Relaxed structures from a DFT study of the aqueous cleavage of the Si-N bond of Si(NH2)F2-NH2 (a cluster model of silicon nitride) by F⁻; 3 further explicit waters

They can include metastable forms and fragments. Learned potentials proposed many of the starting structures.

The reactants' complex (3 F, 10 H, 2 N, 3 O and 1 Si atoms, charge -1, singlet), relaxed in B3LYP-D4 in a continuum of water:
19
pbc="F F F"
N -0.564 -0.784 1.217
Si 0.42 0.304 2.035
F -0.33 1.451 2.89
F 1.167 -0.531 3.199
N 1.435 1.139 0.972
F -2.029 0.138 -0.99
O 1.005 -2.197 -0.863
O -0.559 2.299 -0.962
O -0.742 -1.152 -2.779
H -1.156 -0.452 0.432
H -1.023 -1.53 1.74
H 1.941 1.962 1.3
H 2.003 0.608 0.312
H 0.458 -1.865 -1.612
H 0.569 -1.794 -0.082
H 0.159 2.018 -0.36
H -1.154 1.5 -0.996
H -0.33 -0.49 -3.353
H -1.269 -0.624 -2.102

The products' complex (3 F, 10 H, 2 N, 3 O and 1 Si atoms, charge -1, singlet), relaxed in B3LYP-D4 in a continuum of water:
19
pbc="F F F"
N -1.229 -0.559 0.151
Si -0.805 1.243 -0.591
F -1.896 0.814 -1.858
F 0.459 0.437 -1.434
N 2.004 -1.966 -0.407
F -0.433 2.7 -1.403
O 1.63 -0.535 1.967
O -2.107 1.94 0.342
O 0.31 1.535 0.726
H -2.171 -0.581 0.548
H -0.583 -0.834 0.895
H 1.54 -1.27 -0.999
H -2.908 2.049 -0.186
H -1.187 -1.286 -0.568
H 1.184 0.251 1.567
H 1.822 -1.113 1.179
H 2.944 -2.11 -0.781
H -0.076 2.133 1.379
H 1.501 -2.848 -0.525

An intermediate (3 F, 10 H, 2 N, 3 O and 1 Si atoms, charge -1, singlet), relaxed in B3LYP-D4 in a continuum of water:
19
pbc="F F F"
N -0.076 0.724 -1.905
Si -0.848 1.256 -0.455
F -2.275 1.647 -1.284
F -0.704 2.818 0.065
N 0.852 0.935 0.516
F 1.48 -1.774 0.706
O -0.485 -1.504 2.302
O -1.674 0.257 0.572
O 0.155 -2.195 -1.525
H -0.036 -1.26 -1.758
H 0.936 0.735 -2.006
H 1.157 -0.063 0.524
H 0.773 1.221 1.496
H -0.15 -1.131 3.131
H -1.206 -0.305 1.236
H 0.331 -1.674 1.737
H -0.525 0.932 -2.795
H 0.673 -2.105 -0.681
H 1.622 1.486 0.126

An intermediate (3 F, 10 H, 2 N, 3 O and 1 Si atoms, charge -1, singlet), relaxed in B3LYP-D4 in a continuum of water:
19
pbc="F F F"
N 0.157 0.471 0.924
Si 0.478 1.351 -0.826
F -0.454 2.582 -0.218
F 0.73 2.243 -2.251
N 2.156 1.299 -0.496
F -1.411 -1.918 -0.536
O -2.726 -0.487 1.174
O -0.393 0.202 -1.634
O 0.782 -2.498 0.709
H -0.848 0.354 1.12
H 0.569 -0.472 0.982
H 2.584 0.82 0.289
H 2.84 1.654 -1.157
H -2.295 -1.08 0.496
H -3.342 0.065 0.67
H -0.768 -0.598 -1.174
H 0.545 1.021 1.695
H 1.461 -2.653 0.036
H -0.063 -2.354 0.196

An intermediate (3 F, 10 H, 2 N, 3 O and 1 Si atoms, charge -1, singlet), relaxed in B3LYP-D4 in a continuum of water:
19
pbc="F F F"
N 1.851 0.241 0.016
Si 1.084 -1.278 0.201
F 1.836 -1.567 1.701
F 1.862 -2.574 -0.473
N -0.498 -1.537 0.863
F -1.205 0.729 -1.965
O -1.381 0.992 1.938
O 0.257 -1.075 -1.495
O -1.062 2.705 -0.278
H 2.349 0.672 0.789
H 1.591 0.91 -0.701
H -1.254 -1.825 0.245
H -0.553 -2.041 1.746
H -1.075 0.136 1.549
H -1.832 3.272 -0.428
H 0.869 -1.154 -2.243
H -1.134 1.982 -0.96
H -0.421 -0.226 -1.708
H -1.284 1.637 1.203

An intermediate (3 F, 10 H, 2 N, 3 O and 1 Si atoms, charge -1, singlet), relaxed in B3LYP-D4 in a continuum of water:
19
pbc="F F F"
N -1.312 0.878 0.161
Si -1.217 -0.853 0.469
F -1.364 -1.146 -1.247
F -1.048 -0.545 2.16
N 0.326 -1.699 0.469
F 1.13 2.823 -2.647
O 1.097 2.034 -0.378
O -2.636 -1.718 0.78
O 2.59 -0.194 -0.005
H -1.822 1.14 -0.682
H -1.65 1.44 0.942
H 1.763 -0.739 0.188
H 0.587 -2.119 1.361
H 0.2 1.604 -0.17
H 1.115 2.469 -1.678
H 1.746 1.292 -0.251
H 3.094 -0.199 0.823
H -3.036 -2.073 -0.027
H 0.44 -2.394 -0.269

An intermediate (3 F, 10 H, 2 N, 3 O and 1 Si atoms, charge -1, singlet), relaxed in B3LYP-D4 in a continuum of water:
19
pbc="F F F"
N -1.404 0.02 -0.074
Si -0.259 1.415 0.186
F -0.974 1.76 1.718
F -1.263 2.587 -0.567
N 0.966 0.227 1.232
F 0.916 2.65 0.496
O -0.492 -2.471 0.303
O 0.583 0.993 -1.3
O 1.287 -1.616 -1.725
H -2.26 0.141 0.468
H -1.698 -0.026 -1.051
H 1.652 0.775 1.756
H 1.305 1.607 -1.49
H -0.879 -1.521 0.191
H 1.055 -0.658 -1.621
H -1.192 -3.066 -0.003
H 0.456 -0.345 1.909
H 0.713 -2.055 -1.06
H 1.489 -0.416 0.632

An intermediate (3 F, 10 H, 2 N, 3 O and 1 Si atoms, charge -1, singlet), relaxed in B3LYP-D4 in a continuum of water:
19
pbc="F F F"
N -1.46 0.085 -0.196
Si -0.124 1.406 0.331
F -0.997 1.522 1.799
F -1.095 2.597 -0.395
N 0.943 0.034 1.161
F 0.982 2.568 0.897
O -0.188 -2.323 0.322
O 0.765 1.093 -1.134
O 1.067 -1.595 -1.899
H -2.35 0.249 0.28
H -1.645 0.135 -1.201
H 1.908 0.073 0.822
H 0.479 1.653 -1.869
H -1.169 -0.902 0.009
H 1.004 -0.63 -1.72
H -0.309 -3.187 0.739
H 0.98 0.165 2.174
H 0.617 -1.996 -1.097
H 0.591 -0.945 0.978

An intermediate (3 F, 10 H, 2 N, 3 O and 1 Si atoms, charge -1, singlet), relaxed in B3LYP-D4 in a continuum of water:
19
pbc="F F F"
N 2.127 0.16 0.001
Si 0.344 -0.494 -0.461
F 0.278 0.593 -1.809
F 1.151 -1.589 -1.552
N -1.321 -1.305 -1.085
F 0.532 -1.744 0.725
O 0.858 1.288 2.617
O -0.427 0.547 0.576
O -2.71 1.356 -0.136
H 2.849 -0.561 -0.065
H 2.413 0.929 -0.612
H -1.588 -2.106 -0.506
H -2.087 -0.623 -1.029
H -1.748 1.065 0.157
H 0.753 0.597 3.287
H 0.29 0.966 1.797
H 2.13 0.524 0.962
H -2.577 2.034 -0.814
H -1.267 -1.638 -2.051

An intermediate (3 F, 10 H, 2 N, 3 O and 1 Si atoms, charge -1, singlet), relaxed in B3LYP-D4 in a continuum of water:
19
pbc="F F F"
N -1.56 0.191 -0.161
Si -0.059 1.396 0.387
F -1.006 1.653 1.806
F -0.966 2.644 -0.404
N 0.798 -0.011 1.167
F 1.074 2.579 0.906
O 0.087 -2.495 0.454
O 0.781 1.062 -1.122
O 0.797 -1.494 -2.093
H -2.389 0.732 -0.42
H -1.319 -0.395 -0.964
H 1.789 -0.013 0.915
H 0.557 1.708 -1.806
H -1.837 -0.439 0.595
H 0.823 -0.552 -1.789
H 0.745 -3.089 0.843
H 0.772 0.058 2.185
H 0.56 -1.982 -1.273
H 0.354 -1.551 0.773

A reactant or product on its own (2 F, 4 H, 2 N and 1 Si atoms, singlet), relaxed in B3LYP-D4 in a continuum of water:
9
pbc="F F F"
N -0.305 1.203 0.773
Si 0.489 -0.055 0.002
N -0.561 -1.105 -0.774
F 1.579 0.36 -1.12
F 1.455 -0.704 1.128
H -1.067 1.712 0.331
H 0.102 1.713 1.554
H -1.418 -1.436 -0.336
H -0.275 -1.687 -1.558
